Relaxed structures from a DFT study of the etch step (*O)2Si(OH)2 + H2O(g) + NH3(g) → (*O)Si(OH)3 + *OH + NH3(g) (H2O breaking the Si-O back bond, with NH3 as the proton's relay; once the site has reacted with 1 H2O) on amorphous SiO2 with 4.1 OH per nm²

They can include metastable forms, forms that only their symmetry keeps from distorting, and reference structures, such as a clean host or a free molecule. Many lattices were held, and may come from another functional. Learned potentials proposed many of the starting structures, and made any amorphous part.

A slab (19 H, 1 N, 62 O and 29 Si atoms), relaxed in r2SCAN+rVV10 with the first 34 atoms held:
111
Lattice="12.0481 0 0 -0.1842 12.0409 0 0 0 27.5" pbc="T T F"
H 6.495 8.504 6
H 1.397 2.37 6.221
H 5.891 4.253 6.189
H 11.44 11.547 6.235
O 0.269 11.591 6.618
O 0.771 2.226 6.933
O 8.161 3.645 7.092
H 10.633 4.226 7.212
Si 6.606 3.958 7.436
Si 6.571 8.685 7.449
Si 0.771 0.764 7.654
O 7.192 10.182 7.743
H 2.94 4.14 7.884
Si 9.444 3.98 8.027
O 5.941 2.668 8.148
O 7.549 7.546 8.092
O 5.076 8.57 8.086
O 2.237 0.405 8.21
O 6.488 5.182 8.481
O 9.145 0.083 8.704
O 11.695 0.874 8.784
O 9.067 5.368 8.81
O 3.884 10.753 8.875
O 9.703 2.679 8.951
Si 7.654 6.183 8.968
Si 7.948 10.878 9
Si 3.326 0.06 9.347
Si 10.2 1.178 9.301
Si 4.285 9.267 9.312
O 8.806 9.659 9.647
O 2.968 8.441 9.835
O 6.863 11.426 10.101
O 5.329 9.28 10.562
O 2.308 11.819 10.685
Si 2.965 4.262 9.346
O 2.996 5.862 9.478
Si 5.352 2.509 9.645
O 4.482 1.146 9.658
O 4.333 3.702 10.008
O 1.73 3.567 10.163
O 7.372 6.432 10.553
Si 2.869 7.015 10.571
O 6.61 2.631 10.655
O 10.262 1.05 10.905
Si 9.243 9.514 11.204
O 1.44 6.79 11.298
O 10.777 9.935 11.4
O 4.164 7.024 11.566
O 11.715 3.095 11.743
Si 1.281 3.249 11.703
Si 7.119 11.514 11.716
O 9.022 8.02 11.751
O 9.024 3.14 11.912
Si 4.986 8.401 11.908
Si 10.379 2.218 12.03
Si 7.523 2.501 11.982
Si 7.702 7.11 11.984
Si 2.035 0.273 12.145
O 8.3 10.486 12.079
O 7.803 0.927 12.185
O 2.029 1.9 12.238
O 0.341 11.797 12.309
O 6.427 7.996 12.499
O 1.706 4.531 12.627
Si 1.203 6.075 12.735
Si 11.599 10.446 12.687
O 5.87 11.23 12.712
O 3.991 9.216 12.883
O 0.555 9.24 13.071
O 6.696 3.067 13.248
O 8.033 6.114 13.21
O 11.731 6.136 13.297
O 2.767 11.591 13.27
O 10.474 1.533 13.478
O 2.022 7.06 13.766
O 10.629 10.897 13.909
Si 3.406 10.269 13.966
Si 1.245 8.417 14.287
Si 5.951 11.43 14.353
Si 10.696 0.355 14.561
O 6.083 0.955 14.729
H 4.127 7.122 14.652
Si 6.526 2.501 14.767
Si 8.272 6.436 14.8
Si 11.427 6.415 14.9
O 2.337 9.449 14.897
O 4.604 10.74 14.929
H 7.538 8.659 15.009
O 7.218 10.649 14.972
O 9.849 6.53 15.107
H 8.014 11.182 15.214
O 0.023 0.749 15.331
O 7.465 7.738 15.307
O 0.089 7.863 15.275
H 4.587 3.673 15.381
O 9.401 0.274 15.543
O 7.951 2.517 15.568
O 5.519 3.468 15.582
N 4.398 6.987 15.623
H 8.927 1.13 15.682
H 6.783 5.003 15.748
O 7.734 5.192 15.699
H 5.401 7.16 15.677
H 8.256 3.425 15.758
H 0.935 5.053 15.801
O -0.024 5.23 15.813
O 2.933 4.67 15.894
H 3.486 5.511 15.881
H 3.961 7.751 16.132
H 0.217 0.312 16.163
H 2.966 4.374 16.811

A slab (16 H, 62 O and 29 Si atoms), relaxed in r2SCAN+rVV10 with the first 34 atoms held:
107
Lattice="12.0481 0 0 -0.1842 12.0409 0 0 0 27.5" pbc="T T F"
H 6.495 8.504 6
H 1.397 2.37 6.221
H 5.891 4.253 6.189
H 11.44 11.547 6.235
O 0.269 11.591 6.618
O 0.771 2.226 6.933
O 8.161 3.645 7.092
H 10.633 4.226 7.212
Si 6.606 3.958 7.436
Si 6.571 8.685 7.449
Si 0.771 0.764 7.654
O 7.192 10.182 7.743
H 2.94 4.14 7.884
Si 9.444 3.98 8.027
O 5.941 2.668 8.148
O 7.549 7.546 8.092
O 5.076 8.57 8.086
O 2.237 0.405 8.21
O 6.488 5.182 8.481
O 9.145 0.083 8.704
O 11.695 0.874 8.784
O 9.067 5.368 8.81
O 3.884 10.753 8.875
O 9.703 2.679 8.951
Si 7.654 6.183 8.968
Si 7.948 10.878 9
Si 3.326 0.06 9.347
Si 10.2 1.178 9.301
Si 4.285 9.267 9.312
O 8.806 9.659 9.647
O 2.968 8.441 9.835
O 6.863 11.426 10.101
O 5.329 9.28 10.562
O 2.308 11.819 10.685
Si 2.967 4.263 9.352
O 2.984 5.863 9.486
Si 5.352 2.509 9.636
O 4.48 1.148 9.66
O 4.34 3.705 10.011
O 1.743 3.564 10.187
O 7.378 6.453 10.547
O 6.65 2.624 10.582
Si 2.871 7.017 10.582
O 10.26 1.01 10.902
Si 9.27 9.55 11.204
O 1.457 6.78 11.339
O 10.828 9.891 11.381
O 4.175 7.028 11.562
Si 1.312 3.23 11.729
Si 7.143 11.568 11.718
O 11.755 3.023 11.781
O 8.992 8.074 11.794
Si 7.557 2.586 11.919
O 9.097 3.13 11.854
Si 4.979 8.411 11.913
Si 10.406 2.163 12.037
Si 7.683 7.144 11.974
O 8.406 10.623 12.047
Si 2.067 0.263 12.159
O 7.691 1.015 12.223
O 2.076 1.889 12.258
O 0.376 11.774 12.327
O 6.424 8.026 12.502
O 1.707 4.514 12.665
Si 11.652 10.4 12.672
Si 1.225 6.067 12.779
O 5.957 11.164 12.751
O 3.986 9.228 12.879
O 6.813 3.472 13.059
O 0.616 9.2 13.055
H 7.235 4.344 13.181
O 7.962 6.074 13.166
O 11.747 6.127 13.341
O 2.81 11.599 13.286
O 10.428 1.459 13.48
O 2.05 7.03 13.819
O 10.675 10.826 13.893
Si 3.435 10.27 13.986
Si 1.295 8.407 14.305
Si 6.058 11.297 14.394
H 5.731 3.369 14.548
Si 10.699 0.273 14.553
O 6.382 0.802 14.82
Si 8.205 6.407 14.777
Si 11.325 6.524 14.886
O 2.359 9.463 14.914
O 4.646 10.723 14.945
O 9.755 6.801 14.951
O 7.259 10.388 14.988
H 7.311 8.501 15.149
H 8.071 10.891 15.23
O 0.014 0.721 15.322
O 7.229 7.547 15.329
O 0.11 7.886 15.286
O 5.655 3.255 15.514
O 9.432 0.101 15.55
O 7.904 5.015 15.565
H 6.976 4.775 15.725
H 9.009 0.933 15.878
O 11.637 5.317 15.917
Si 6.458 1.92 15.995
H 8.323 3.168 16.059
H 0.189 0.299 16.167
H 0.496 5.125 16.162
O 8.039 2.26 16.26
H 5.028 0.937 17.407
O 5.889 1.36 17.4

A slab (16 H, 62 O and 29 Si atoms), relaxed in r2SCAN+rVV10 with the first 34 atoms held:
107
Lattice="12.0481 0 0 -0.1842 12.0409 0 0 0 27.5" pbc="T T F"
H 6.495 8.504 6
H 1.397 2.37 6.221
H 5.891 4.253 6.189
H 11.44 11.547 6.235
O 0.269 11.591 6.618
O 0.771 2.226 6.933
O 8.161 3.645 7.092
H 10.633 4.226 7.212
Si 6.606 3.958 7.436
Si 6.571 8.685 7.449
Si 0.771 0.764 7.654
O 7.192 10.182 7.743
H 2.94 4.14 7.884
Si 9.444 3.98 8.027
O 5.941 2.668 8.148
O 7.549 7.546 8.092
O 5.076 8.57 8.086
O 2.237 0.405 8.21
O 6.488 5.182 8.481
O 9.145 0.083 8.704
O 11.695 0.874 8.784
O 9.067 5.368 8.81
O 3.884 10.753 8.875
O 9.703 2.679 8.951
Si 7.654 6.183 8.968
Si 7.948 10.878 9
Si 3.326 0.06 9.347
Si 10.2 1.178 9.301
Si 4.285 9.267 9.312
O 8.806 9.659 9.647
O 2.968 8.441 9.835
O 6.863 11.426 10.101
O 5.329 9.28 10.562
O 2.308 11.819 10.685
Si 2.952 4.261 9.356
O 2.964 5.86 9.492
Si 5.351 2.514 9.636
O 4.481 1.148 9.663
O 4.32 3.695 10.017
O 1.722 3.57 10.196
O 7.364 6.471 10.526
O 6.654 2.661 10.57
Si 2.866 7.019 10.585
O 10.242 1.022 10.904
Si 9.288 9.557 11.196
O 1.456 6.786 11.354
O 10.848 9.885 11.392
O 4.169 7.027 11.56
Si 1.274 3.238 11.732
Si 7.156 11.559 11.72
O 11.722 3.022 11.796
O 8.989 8.089 11.78
Si 7.501 2.594 11.946
O 9.046 3.123 11.907
Si 4.996 8.395 11.913
Si 7.708 7.119 11.955
O 8.453 10.653 12.04
Si 10.363 2.163 12.056
Si 2.069 0.262 12.161
O 7.635 1.012 12.219
O 2.074 1.903 12.271
O 0.376 11.785 12.32
O 6.426 7.955 12.513
O 1.674 4.515 12.684
Si 11.648 10.42 12.689
Si 1.23 6.084 12.799
O 6.033 11.059 12.781
O 4.024 9.221 12.901
O 6.694 3.409 13.056
O 8.089 6.008 13.052
O 0.618 9.224 13.087
O 2.823 11.594 13.274
O 11.75 6.162 13.367
O 10.407 1.454 13.495
H 3.673 2.44 13.526
O 2.058 7.047 13.832
O 10.671 10.86 13.908
O 4.484 2.24 14.005
Si 3.476 10.289 13.989
Si 5.627 3.345 14.282
Si 1.324 8.434 14.321
Si 6.205 10.968 14.42
O 4.992 4.803 14.546
Si 10.777 0.32 14.597
Si 8.357 6.143 14.646
H 5.546 5.545 14.833
O 7.111 9.668 14.841
Si 11.266 6.643 14.862
O 9.706 7.038 14.855
O 2.396 9.483 14.921
H 8.065 9.81 14.861
O 4.694 10.736 14.948
O 7.118 0.192 15.1
O 0.192 0.74 15.178
H 6.901 7.759 15.187
H 6.742 1.095 15.254
O 8.562 4.662 15.298
O 0.139 7.917 15.317
O 7.07 6.815 15.367
H 8.753 0.246 15.592
O 6.449 2.716 15.561
H 7.274 3.203 15.724
H 9.431 4.522 15.701
O 9.711 0.279 15.796
O 11.35 5.397 15.913
H 0.468 0.341 16.006
H 0.142 4.961 16.078

A slab (16 H, 62 O and 29 Si atoms), relaxed in r2SCAN+rVV10 with the first 34 atoms held:
107
Lattice="12.0481 0 0 -0.1842 12.0409 0 0 0 27.5" pbc="T T F"
H 6.495 8.504 6
H 1.397 2.37 6.221
H 5.891 4.253 6.189
H 11.44 11.547 6.235
O 0.269 11.591 6.618
O 0.771 2.226 6.933
O 8.161 3.645 7.092
H 10.633 4.226 7.212
Si 6.606 3.958 7.436
Si 6.571 8.685 7.449
Si 0.771 0.764 7.654
O 7.192 10.182 7.743
H 2.94 4.14 7.884
Si 9.444 3.98 8.027
O 5.941 2.668 8.148
O 7.549 7.546 8.092
O 5.076 8.57 8.086
O 2.237 0.405 8.21
O 6.488 5.182 8.481
O 9.145 0.083 8.704
O 11.695 0.874 8.784
O 9.067 5.368 8.81
O 3.884 10.753 8.875
O 9.703 2.679 8.951
Si 7.654 6.183 8.968
Si 7.948 10.878 9
Si 3.326 0.06 9.347
Si 10.2 1.178 9.301
Si 4.285 9.267 9.312
O 8.806 9.659 9.647
O 2.968 8.441 9.835
O 6.863 11.426 10.101
O 5.329 9.28 10.562
O 2.308 11.819 10.685
Si 2.965 4.26 9.355
O 2.99 5.859 9.507
Si 5.357 2.508 9.64
O 4.479 1.149 9.658
O 4.333 3.698 10.022
O 1.733 3.562 10.185
O 7.364 6.458 10.54
O 6.659 2.652 10.573
Si 2.867 7.022 10.592
O 10.268 1.01 10.901
Si 9.279 9.545 11.199
O 1.455 6.782 11.349
O 10.84 9.877 11.386
O 4.17 7.035 11.588
Si 1.279 3.24 11.72
Si 7.16 11.572 11.716
O 11.732 3.027 11.79
O 9.001 8.068 11.764
Si 7.556 2.595 11.918
O 9.091 3.14 11.851
Si 4.997 8.424 11.925
Si 10.381 2.16 12.041
Si 7.702 7.13 11.971
O 8.421 10.621 12.043
Si 2.047 0.252 12.153
O 7.728 1.017 12.185
O 2.045 1.893 12.269
O 0.357 11.775 12.315
O 6.434 8.011 12.503
O 1.694 4.515 12.664
Si 11.647 10.397 12.682
Si 1.232 6.077 12.797
O 5.99 11.177 12.771
O 4.022 9.255 12.897
H 4.687 5.429 12.997
O 6.829 3.43 13.061
O 8.013 6.075 13.138
O 0.624 9.211 13.085
H 3.614 2.312 13.274
O 2.782 11.6 13.284
O 4.566 2.232 13.404
O 11.762 6.136 13.375
O 10.401 1.454 13.485
O 4.742 4.934 13.824
O 2.076 7.043 13.813
Si 5.454 3.489 13.915
O 10.668 10.824 13.897
Si 3.457 10.304 13.995
Si 1.332 8.419 14.321
Si 6.127 11.222 14.417
Si 10.63 0.266 14.566
Si 8.26 6.356 14.731
Si 11.27 6.618 14.872
O 9.733 7.049 14.852
O 2.397 9.474 14.923
O 7.211 10.109 14.904
O 4.653 10.812 14.943
O 6.82 0.592 15.028
H 6.288 1.39 15.222
H 7.108 8.246 15.171
H 8.067 10.471 15.194
O 0.163 7.887 15.319
H 8.512 0.541 15.401
O 11.969 0.707 15.379
O 7.143 7.297 15.388
O 5.847 3.161 15.468
O 8.232 4.918 15.507
O 9.364 0.082 15.551
H 6.59 3.701 15.786
H 9.069 4.658 15.909
O 11.343 5.381 15.929
H 0.133 4.955 16.121
H 0.119 0.231 16.189

A slab (16 H, 62 O and 29 Si atoms), relaxed in r2SCAN+rVV10 with the first 34 atoms held:
107
Lattice="12.0481 0 0 -0.1842 12.0409 0 0 0 27.5" pbc="T T F"
H 6.495 8.504 6
H 1.397 2.37 6.221
H 5.891 4.253 6.189
H 11.44 11.547 6.236
O 0.269 11.59 6.618
O 0.771 2.226 6.933
O 8.161 3.645 7.092
H 10.634 4.226 7.212
Si 6.606 3.958 7.436
Si 6.571 8.685 7.449
Si 0.771 0.764 7.654
O 7.192 10.182 7.744
H 2.94 4.14 7.884
Si 9.444 3.98 8.027
O 5.941 2.668 8.148
O 7.549 7.546 8.092
O 5.076 8.57 8.086
O 2.237 0.405 8.21
O 6.488 5.182 8.481
O 9.145 0.083 8.704
O 11.695 0.874 8.784
O 9.067 5.368 8.81
O 3.884 10.753 8.875
O 9.703 2.679 8.951
Si 7.654 6.183 8.968
Si 7.948 10.878 9
Si 3.326 0.06 9.346
Si 10.2 1.178 9.301
Si 4.285 9.267 9.312
O 8.806 9.659 9.647
O 2.968 8.441 9.835
O 6.863 11.426 10.101
O 5.329 9.28 10.562
O 2.308 11.819 10.685
Si 2.951 4.261 9.355
O 2.963 5.86 9.491
Si 5.351 2.515 9.637
O 4.481 1.148 9.664
O 4.318 3.696 10.017
O 1.72 3.57 10.196
O 7.367 6.472 10.526
O 6.652 2.664 10.571
Si 2.867 7.018 10.584
O 10.241 1.023 10.905
Si 9.289 9.559 11.196
O 1.457 6.785 11.353
O 10.85 9.885 11.392
O 4.169 7.025 11.559
Si 1.274 3.237 11.732
Si 7.157 11.56 11.719
O 11.722 3.022 11.798
O 8.989 8.092 11.781
Si 7.499 2.596 11.948
O 9.044 3.122 11.909
Si 4.996 8.393 11.913
Si 7.709 7.12 11.955
O 8.457 10.658 12.038
Si 10.362 2.163 12.057
Si 2.072 0.261 12.162
O 7.628 1.013 12.222
O 2.074 1.903 12.272
O 0.378 11.784 12.324
O 6.425 7.953 12.514
O 1.674 4.515 12.684
Si 11.649 10.419 12.691
Si 1.231 6.084 12.798
O 6.036 11.053 12.781
O 4.024 9.218 12.9
O 6.691 3.412 13.057
O 8.093 6.009 13.053
O 0.617 9.222 13.089
O 2.827 11.594 13.274
O 11.751 6.163 13.366
O 10.406 1.452 13.495
H 3.668 2.452 13.541
O 2.059 7.046 13.832
O 10.669 10.859 13.907
O 4.481 2.249 14.016
Si 3.477 10.287 13.988
Si 5.63 3.349 14.288
Si 1.326 8.433 14.322
Si 6.208 10.962 14.42
Si 10.774 0.317 14.597
O 5.002 4.808 14.56
Si 8.362 6.141 14.647
H 5.559 5.55 14.84
O 7.116 9.665 14.842
Si 11.272 6.639 14.864
O 9.711 7.033 14.862
O 2.398 9.482 14.921
H 8.069 9.811 14.878
O 4.697 10.73 14.947
O 7.118 0.187 15.101
O 0.189 0.733 15.183
H 6.907 7.757 15.187
H 6.744 1.092 15.252
O 8.565 4.658 15.297
O 0.142 7.914 15.319
O 7.076 6.814 15.369
H 8.749 0.244 15.591
O 6.456 2.711 15.561
H 7.283 3.197 15.722
H 9.436 4.515 15.694
O 9.707 0.276 15.796
O 11.362 5.389 15.909
H 0.438 0.37 16.036
H 0.155 4.951 16.063

A slab (16 H, 62 O and 29 Si atoms), relaxed in r2SCAN+rVV10 with the first 34 atoms held:
107
Lattice="12.0481 0 0 -0.1842 12.0409 0 0 0 27.5" pbc="T T F"
H 6.495 8.504 6
H 1.397 2.37 6.221
H 5.891 4.253 6.189
H 11.44 11.547 6.235
O 0.269 11.591 6.618
O 0.771 2.226 6.933
O 8.161 3.645 7.092
H 10.633 4.226 7.212
Si 6.606 3.958 7.436
Si 6.571 8.685 7.449
Si 0.771 0.764 7.654
O 7.192 10.182 7.743
H 2.94 4.14 7.884
Si 9.444 3.98 8.027
O 5.941 2.668 8.148
O 7.549 7.546 8.092
O 5.076 8.57 8.086
O 2.237 0.405 8.21
O 6.488 5.182 8.481
O 9.145 0.083 8.704
O 11.695 0.874 8.784
O 9.067 5.368 8.81
O 3.884 10.753 8.875
O 9.703 2.679 8.951
Si 7.654 6.183 8.968
Si 7.948 10.878 9
Si 3.326 0.06 9.347
Si 10.2 1.178 9.301
Si 4.285 9.267 9.312
O 8.806 9.659 9.647
O 2.968 8.441 9.835
O 6.863 11.426 10.101
O 5.329 9.28 10.562
O 2.308 11.819 10.685
Si 2.946 4.265 9.351
O 2.965 5.863 9.485
Si 5.344 2.518 9.64
O 4.481 1.149 9.662
O 4.318 3.705 10.006
O 1.721 3.566 10.187
O 7.367 6.476 10.532
O 6.598 2.662 10.648
Si 2.872 7.017 10.583
O 10.256 1.027 10.904
Si 9.289 9.548 11.193
O 1.458 6.787 11.345
O 10.842 9.917 11.372
O 4.182 7.021 11.554
Si 1.294 3.23 11.73
Si 7.149 11.53 11.715
O 11.734 3.032 11.8
O 9.025 8.07 11.758
O 9.053 3.127 11.895
Si 4.997 8.397 11.911
Si 10.38 2.174 12.049
Si 7.529 2.551 11.966
Si 7.714 7.145 11.958
O 8.415 10.598 12.05
Si 2.071 0.264 12.16
O 7.702 0.974 12.195
O 2.07 1.892 12.256
O 0.382 11.78 12.347
O 6.444 8.014 12.504
O 1.7 4.514 12.666
Si 11.648 10.409 12.679
Si 1.217 6.067 12.779
O 5.972 11.11 12.754
O 3.994 9.207 12.882
O 8.067 6.075 13.095
O 0.598 9.198 13.064
O 6.852 3.327 13.218
O 11.741 6.122 13.344
O 2.824 11.591 13.278
O 10.408 1.462 13.491
H 6.036 3.032 13.651
O 2.04 7.025 13.827
O 10.665 10.835 13.899
Si 3.433 10.253 13.978
Si 1.278 8.402 14.31
Si 6.078 11.206 14.395
H 7.662 4.141 14.479
Si 10.677 0.279 14.563
Si 8.262 6.191 14.711
O 6.439 0.712 14.82
Si 11.338 6.49 14.903
O 2.348 9.46 14.909
O 4.642 10.692 14.95
O 9.763 6.713 15.027
O 7.244 10.266 15.006
O 8.014 4.667 15.237
H 8.061 10.754 15.242
O 12.033 0.733 15.34
O 0.096 7.877 15.292
H 7.276 8.142 15.298
O 7.206 7.183 15.418
O 9.406 0.089 15.557
O 5.419 2.924 15.558
H 8.991 0.89 15.941
O 11.729 5.285 15.913
H 5.48 3.778 15.995
H 0.604 5.051 16.034
Si 6.371 1.705 16.099
H 0.19 0.272 16.157
H 8.109 3.125 16.216
O 7.868 2.215 16.484
H 5.063 0.349 17.303
O 5.811 0.942 17.412
